Relaxed structures from a DFT study of interstitial H near the interface of orthorhombic Hf0.5Zr0.5O2(100) on amorphous SiO2

They can include metastable forms and reference structures, such as a clean host or a free molecule. Learned potentials proposed many of the starting structures, and made any amorphous part.

A periodic cell (HHf50O348Si74Zr50, charge +1), relaxed in HSE06:
523
Lattice="11.3553 11.343 0 -11.2586 11.343 0 0 0 25.8547" pbc="T T T"
O -1.57 19.336 0.014
O -1.621 8.069 0.081
O -0.006 10.234 0.119
O -4.559 12.465 0.137
O -0.062 21.615 0.055
O 2.875 6.036 0.177
O -6.386 7.659 0.232
O 4.966 7.671 0.247
O -4.077 8.83 0.237
O 6.809 12.437 0.183
O 2.927 17.341 0.174
O 7.279 8.86 0.264
O -1.942 13.292 0.255
O 9.376 13.256 0.288
O 0.39 18.13 0.33
O 0.334 6.823 0.351
H -2.257 10.054 0.432
O -8.855 10.916 0.377
O 2.524 10.963 0.387
O -6.371 15.507 0.412
O 4.975 15.5 0.414
Hf 1.097 4.991 0.945
Zr -2.181 4.154 0.954
Zr -8.844 13.185 0.966
Zr 2.496 13.191 0.954
Zr -2.146 15.475 0.955
Hf 1.139 16.317 0.957
Hf -7.792 9.265 1.057
Hf 3.595 9.317 1.079
O -2.486 10.723 1.101
Zr -4.623 10.711 1.18
Zr 0.02 19.947 1.198
Zr 4.643 5.87 1.315
Zr 0.008 8.585 1.312
Zr 6.841 10.711 1.28
Zr 4.69 17.19 1.319
Hf -3.095 7.418 1.443
Hf -0.742 12.01 1.371
Hf 10.509 11.955 1.44
Hf 5.98 14.141 1.371
Hf -5.353 14.159 1.351
Hf -3.033 18.746 1.407
O 8.793 10.759 1.752
O -6.998 12.958 1.783
O 4.306 12.982 1.798
O -0.343 15.024 1.834
O -0.393 3.744 1.851
O -4.734 6.274 1.915
O 1.879 8.527 1.93
O -4.669 17.555 1.88
O 1.893 19.8 1.898
O 2.02 3.417 2.439
O -6.066 10.078 2.353
O 5.324 10.103 2.408
O 0.993 12.422 2.445
O -3.587 14.676 2.431
O 7.743 14.688 2.435
O 0.928 1.102 2.462
O 2.063 14.746 2.453
O -2.433 5.626 2.598
O -1.429 7.929 2.634
O -2.372 16.955 2.593
O -1.354 19.276 2.564
O 3.2 5.602 2.673
O -7.168 7.905 2.668
O 4.167 7.921 2.667
O -0.44 10.291 2.719
O -4.739 12.297 2.702
O 3.243 16.924 2.664
O -0.232 21.58 2.696
O 6.531 12.377 2.751
O 0.709 6.197 2.929
O -3.814 8.861 2.893
O 0.752 17.485 2.938
O 7.491 8.699 2.967
O -8.306 10.774 3.047
O -1.506 12.947 3.031
O -5.969 15.399 3.006
O 5.347 15.417 3.004
O -1.509 1.645 3.105
O 3.015 10.762 3.054
Zr 0.266 2.848 3.617
Zr 2.444 7.339 3.647
Zr -6.672 11.857 3.608
Zr 4.647 11.862 3.629
Zr 0.304 14.191 3.616
Zr 2.454 18.661 3.631
Zr -4.245 5.119 3.676
Zr 9.269 9.698 3.733
Zr -4.201 16.469 3.661
Hf -5.658 8.598 3.943
Zr -2.044 9.61 3.894
Hf 3.435 4.088 4.028
Hf -0.979 6.27 4.042
Hf 5.663 8.603 3.972
Hf -10.06 10.889 3.995
Hf 1.236 10.872 3.983
Hf -3.307 13.167 4.011
Hf 8.006 13.162 4.027
Hf 3.478 15.423 4.027
Hf -0.955 17.646 4.021
O -0.949 4.241 4.527
O 5.84 6.55 4.481
O -5.437 6.572 4.489
O 1.222 8.794 4.495
O -3.152 11.132 4.508
O 8.115 11.113 4.534
O -7.735 13.344 4.46
O 3.574 13.345 4.475
O -0.909 15.585 4.511
O 1.313 20.146 4.511
O 0.518 1.29 5.033
O -6.21 10.339 4.999
O 5.075 10.354 5.034
O 0.547 12.615 5.007
O 2.767 5.825 5.131
O -1.704 8.052 5.119
O -3.954 14.912 5.059
O 7.356 14.905 5.063
O 2.812 17.163 5.125
O -1.678 19.442 5.058
O 1.693 3.555 5.233
O -2.821 5.817 5.238
O 1.731 14.89 5.231
O -2.774 17.172 5.223
O -7.333 8.089 5.264
O 3.948 8.092 5.264
O -0.573 10.352 5.327
O -5.051 12.642 5.316
O 6.253 12.642 5.345
O -0.533 21.725 5.28
O -4.244 8.853 5.601
O 0.215 6.527 5.724
O 6.979 8.835 5.668
O -8.813 11.104 5.713
O 2.468 11.092 5.704
O -2.068 13.38 5.729
O -6.561 15.62 5.714
O 4.756 15.626 5.706
O 0.249 17.882 5.707
O 9.232 13.376 5.757
Zr -2.193 4.078 6.319
Zr 4.583 6.357 6.293
Zr 0.107 8.613 6.325
Zr -4.442 10.901 6.276
Zr 6.866 10.899 6.296
Zr -8.943 13.148 6.288
Zr 2.36 13.14 6.285
Zr -2.147 15.43 6.301
Zr 4.626 17.696 6.292
Zr 0.13 19.977 6.278
Hf -3.188 7.419 6.625
Hf -7.655 9.686 6.611
Hf 3.664 9.699 6.619
Hf -0.897 11.985 6.622
Hf 10.421 11.982 6.621
Hf -3.131 18.778 6.597
Hf 1.382 5.135 6.676
Hf -5.394 14.231 6.662
Hf 5.908 14.229 6.669
Hf 1.415 16.482 6.662
O -4.88 6.258 7.121
O 1.945 8.581 7.14
O -4.827 17.595 7.113
O 1.979 19.922 7.132
O -0.354 4 7.18
O -2.627 10.849 7.174
O 8.685 10.856 7.184
O -7.116 13.102 7.18
O 4.181 13.104 7.187
O -0.311 15.342 7.167
O 0.836 1.145 7.597
O -5.89 10.246 7.624
O 0.874 12.488 7.584
O -1.359 19.31 7.64
O 3.159 5.675 7.701
O -1.409 7.96 7.661
O 5.415 10.254 7.654
O -3.626 14.79 7.713
O 7.676 14.79 7.72
O 3.199 17.017 7.69
O -2.483 17.046 7.842
O -0.218 21.572 7.831
O 1.996 3.407 7.943
O -2.533 5.697 7.857
O -7.032 7.995 7.866
O 4.281 8 7.865
O -0.272 10.226 7.85
O 2.037 14.75 7.936
O -4.731 12.517 7.97
O 6.572 12.521 7.985
O 0.769 6.298 8.339
O -3.788 8.59 8.307
O 7.528 8.588 8.318
O 0.812 17.631 8.333
O -1.526 1.78 8.418
O -8.226 10.835 8.366
O 3.074 10.845 8.363
O -1.484 13.118 8.409
O -6.006 15.313 8.415
O 5.296 15.319 8.416
Zr -4.364 5.225 8.928
Zr 2.52 7.445 8.898
Zr -2.079 9.75 8.897
Zr 9.231 9.75 8.89
Zr 0.231 14.239 8.949
Zr -4.313 16.576 8.915
Zr 2.555 18.788 8.883
Zr 0.187 2.894 8.959
Zr -6.509 11.998 8.955
Zr 4.8 11.997 8.968
Hf -1.085 6.428 9.196
Hf -10.075 10.834 9.152
Hf 1.23 10.833 9.157
Hf -1.043 17.774 9.181
Hf -5.599 8.717 9.288
Hf 5.715 8.72 9.292
Hf 3.436 4.049 9.359
Hf -3.323 13.285 9.353
Hf 7.989 13.28 9.359
Hf 3.476 15.392 9.353
O -5.591 6.628 9.684
O 5.711 6.626 9.682
O 1.224 8.781 9.657
O 1.271 20.127 9.652
O -0.974 4.37 9.836
O -0.936 15.713 9.821
O -2.995 11.296 9.968
O 8.312 11.293 9.971
O -7.712 13.323 9.991
O 3.595 13.327 9.996
O 0.646 1.229 10.107
O 0.698 12.575 10.095
O -1.697 8.171 10.234
O -6.124 10.485 10.226
O 5.178 10.485 10.243
O -1.647 19.514 10.228
O 2.74 5.841 10.26
O 2.788 17.186 10.251
O -2.881 5.984 10.407
O -0.583 10.393 10.373
O -3.946 15.066 10.407
O 7.364 15.062 10.412
O -2.836 17.331 10.399
O -0.532 21.736 10.366
O -7.403 8.217 10.54
O 3.902 8.217 10.545
O 1.62 3.555 10.632
O -5.054 12.814 10.626
O 6.254 12.813 10.633
O 1.664 14.901 10.621
O -4.272 8.978 10.929
O 7.036 8.979 10.935
O 0.02 6.572 11.017
O -6.584 15.67 11.047
O 4.725 15.669 11.041
O 0.064 17.913 11.005
O -2.133 2.228 11.142
O -9.025 10.863 11.117
O 2.273 10.862 11.117
O -2.089 13.573 11.134
Zr 4.511 17.764 11.445
Zr 0.181 20.023 11.446
Zr -2.255 4.292 11.504
Zr 4.462 6.425 11.451
Zr 0.134 8.683 11.454
Zr -9.076 12.91 11.518
Zr 2.23 12.909 11.514
Zr -2.21 15.639 11.494
Zr -4.566 10.983 11.678
Zr 6.747 10.981 11.687
Hf -1.273 11.771 11.67
Hf 10.045 11.771 11.672
Hf -3.068 7.577 11.836
Hf 1.285 16.624 11.85
Hf -3.017 18.921 11.834
Hf 1.236 5.277 11.863
O 6.389 6.411 12.149
Hf -5.347 14.41 12.115
Hf 5.959 14.407 12.113
O -4.918 6.405 12.15
O 1.824 8.265 12.29
Hf -7.953 9.515 12.314
Hf 3.353 9.527 12.33
O 1.872 19.595 12.278
O -0.439 4.003 12.53
O -0.389 15.351 12.508
O 0.28 1.501 12.609
O -2.856 11.146 12.59
O 8.461 11.146 12.591
O 0.323 12.844 12.593
O 3.008 5.842 12.833
O 3.061 17.174 12.826
O -1.413 8.206 12.882
O -0.348 10.351 12.948
O -1.362 19.549 12.879
O -0.289 21.689 12.944
O -2.524 5.828 12.99
O 3.516 12.339 12.962
O -7.792 12.36 12.97
O -2.475 17.171 12.987
O -6.143 10.42 13.072
O 5.174 10.413 13.085
O -5.178 12.632 13.131
O 6.131 12.63 13.135
O -6.685 7.767 13.171
O 4.623 7.77 13.177
O -3.802 15.182 13.224
O 7.504 15.181 13.226
O 1.895 3.297 13.279
O 1.943 14.631 13.261
Si 0.286 2.882 13.428
Si 0.331 14.228 13.405
O -4.016 8.317 13.518
O 7.297 8.319 13.52
Si -5.196 7.268 13.564
Si 6.114 7.273 13.565
O -6.725 14.784 13.57
O 4.575 14.771 13.563
O 0.807 5.869 13.777
Si -6.47 11.872 13.781
Si 4.84 11.868 13.782
O 0.856 17.206 13.766
Si -0.976 9.3 14.025
Si -0.917 20.638 14.022
Si -3.491 5.182 14.145
Si -3.443 16.527 14.143
O -8.596 9.872 14.171
O 2.707 9.879 14.188
Si 2.281 6.147 14.327
Si 2.331 17.477 14.318
Si 3.17 3.53 14.388
Si 3.21 14.86 14.379
O -4.816 6.053 14.608
O -4.766 17.398 14.606
O 0.304 8.745 14.82
O 0.363 20.076 14.811
O -0.259 2.677 14.883
O -0.22 14.027 14.857
O -2.111 9.61 15.133
O 9.216 9.611 15.138
O 2.904 4.911 15.172
O 2.529 7.464 15.201
Si 1.869 8.95 15.193
O 2.942 16.238 15.165
O 2.589 18.795 15.186
Si 1.93 20.28 15.176
O -6.5 12.028 15.405
O 4.803 12.025 15.406
O -2.615 5.007 15.483
O -8.389 13.718 15.483
O 2.9 13.698 15.464
O -2.573 16.351 15.487
O -10.897 11.647 16.014
O 0.397 11.644 15.986
Si -0.256 1.773 16.222
Si -0.201 13.121 16.193
Si -7.152 13.184 16.372
Si 4.135 13.176 16.364
O -1.794 7.367 16.455
O -6.192 14.496 16.542
O 5.079 14.501 16.527
O -1.74 18.706 16.459
Si -2.104 8.954 16.63
O -1.754 12.942 16.589
O 9.543 12.923 16.606
Si -2.03 20.296 16.636
Si -1.911 5.783 16.731
O 1.772 9.566 16.708
Si -1.857 17.122 16.732
O 1.849 20.895 16.688
O -0.524 5.02 17.074
O -0.465 16.361 17.052
Si 0.532 10.506 17.157
Si 0.619 21.832 17.159
O 0.513 2.642 17.346
O 0.59 13.99 17.3
O -3.765 14.409 17.349
O 7.513 14.414 17.304
O -3.529 9.15 17.429
O 7.808 9.161 17.436
O -0.869 9.694 17.393
O -0.784 21.022 17.396
Si 6.058 14.93 17.739
Si -5.224 14.926 17.763
O -7.583 12.746 17.876
O 3.706 12.738 17.869
Si -2.553 13.509 17.866
Si 8.712 13.513 17.855
Si -0.265 3.818 18.144
O -2.707 5.585 18.104
Si -0.178 15.16 18.114
O 6.115 16.505 18.135
O -2.635 16.917 18.116
O -5.169 16.502 18.153
O -10.395 11.289 18.526
O 0.818 11.347 18.515
O -1.621 3.103 18.704
O -3.136 12.263 18.692
O 8.088 12.293 18.693
O -1.517 14.437 18.705
Si -4.248 8.918 18.894
Si 7.091 8.922 18.9
Si -4.005 5.814 18.996
O 5.577 14.103 19.037
Si -3.931 17.158 19.011
O -5.711 14.097 19.059
O -5.861 9.067 19.181
O 5.477 9.068 19.188
O -4.029 7.382 19.296
O 7.314 7.386 19.297
Si -7.016 13.195 19.346
Si 4.278 13.195 19.335
O 0.707 15.678 19.332
O 0.589 4.33 19.388
O 1.27 6.881 19.708
O 1.297 18.249 19.695
O -3.532 9.953 19.908
O 7.804 9.961 19.913
O 0.576 9.355 20.033
Si 0.309 10.928 19.99
O 10.073 11.279 20.039
Si -2.81 11.388 20.001
Si 8.496 11.413 19.98
Si 0.362 22.287 19.986
O -6.562 11.882 20.144
O 4.743 11.89 20.137
O 0.562 20.71 20.132
O -1.244 11.197 20.17
O -3.873 5.058 20.409
Si 1.116 5.431 20.41
O -8.249 8.729 20.396
O 3.096 8.704 20.401
O -7.973 14.004 20.39
O 3.313 14.003 20.374
O -3.813 16.412 20.432
Si 1.201 16.78 20.368
Si 1.559 8.225 20.564
Si -6.644 8.793 20.596
Si 4.697 8.795 20.606
Si 1.578 19.574 20.585
O 2.677 16.447 20.899
O 2.575 5.069 20.958
O 1.05 11.731 21.161
O -10.292 11.78 21.159
O -6.213 15.732 21.215
O 5.11 15.669 21.228
O -6.152 7.439 21.343
O -3.295 12.223 21.27
O 8.064 12.217 21.288
Si 3.546 3.899 21.437
O 5.205 7.456 21.366
Si 3.588 15.241 21.416
O 0.151 5.565 21.71
O -6.276 9.929 21.695
O 5.053 9.944 21.694
Si -6.588 11.501 21.719
Si 4.74 11.514 21.714
Si 6.616 15.945 21.688
Si -4.705 15.965 21.698
O 0.235 16.851 21.672
O 1.075 7.973 22.096
O 1.138 19.259 22.116
O -4.084 14.593 22.256
O 7.277 14.596 22.254
O -8.01 11.77 22.378
O 3.325 11.782 22.388
Si -4.041 13.001 22.431
Si 7.301 13.003 22.433
O 5.813 12.392 22.54
Si -9.581 11.993 22.574
Si 1.749 11.967 22.579
O -5.521 12.372 22.562
O -4.824 5.762 22.818
O -4.772 17.109 22.846
Si 0.504 17.946 22.84
Si 0.448 6.678 22.855
Si -5.865 7.003 22.875
Si 5.471 7.029 22.905
O 3.363 3.65 23.035
O 3.359 15.012 23.009
O 1.379 2.123 23.176
O 1.421 13.433 23.181
O 4.093 6.706 23.673
O -0.9 6.864 23.728
O -5.155 8.201 23.732
O -10.08 10.917 23.689
O 1.272 10.88 23.698
O 4.13 18.008 23.661
O -0.853 18.106 23.695
O 6.188 8.22 23.762
O -3.179 12.763 23.787
O 8.142 12.759 23.8
O 1.608 6.27 23.888
O 1.656 17.528 23.879
Si 2.494 2.846 24.143
Si 2.531 14.188 24.132
Si 2.837 6.979 24.685
Si 2.869 18.266 24.672
O -7.962 13.085 24.991
O 3.372 13.109 24.974
O 2.692 8.503 25.196
Si -5.446 8.651 25.23
O 2.7 19.797 25.164
Si -1.112 6.512 25.307
Si 5.903 8.689 25.261
Si -10.165 11.101 25.273
Si 1.214 11.068 25.282
Si -3.336 13.285 25.279
Si 7.997 13.274 25.295
Si -1.063 17.793 25.285
O 1.862 3.591 25.497
O -0.625 4.853 25.54
O 1.904 14.918 25.499
O -0.576 16.149 25.549
O -6.092 10.104 25.598
O 5.24 10.118 25.646
O -3.822 14.783 25.654
O 7.516 14.777 25.655
O 0.601 1.224 25.801
O 0.673 12.545 25.765
O -2.609 17.251 25.836
O -2.651 5.961 25.852
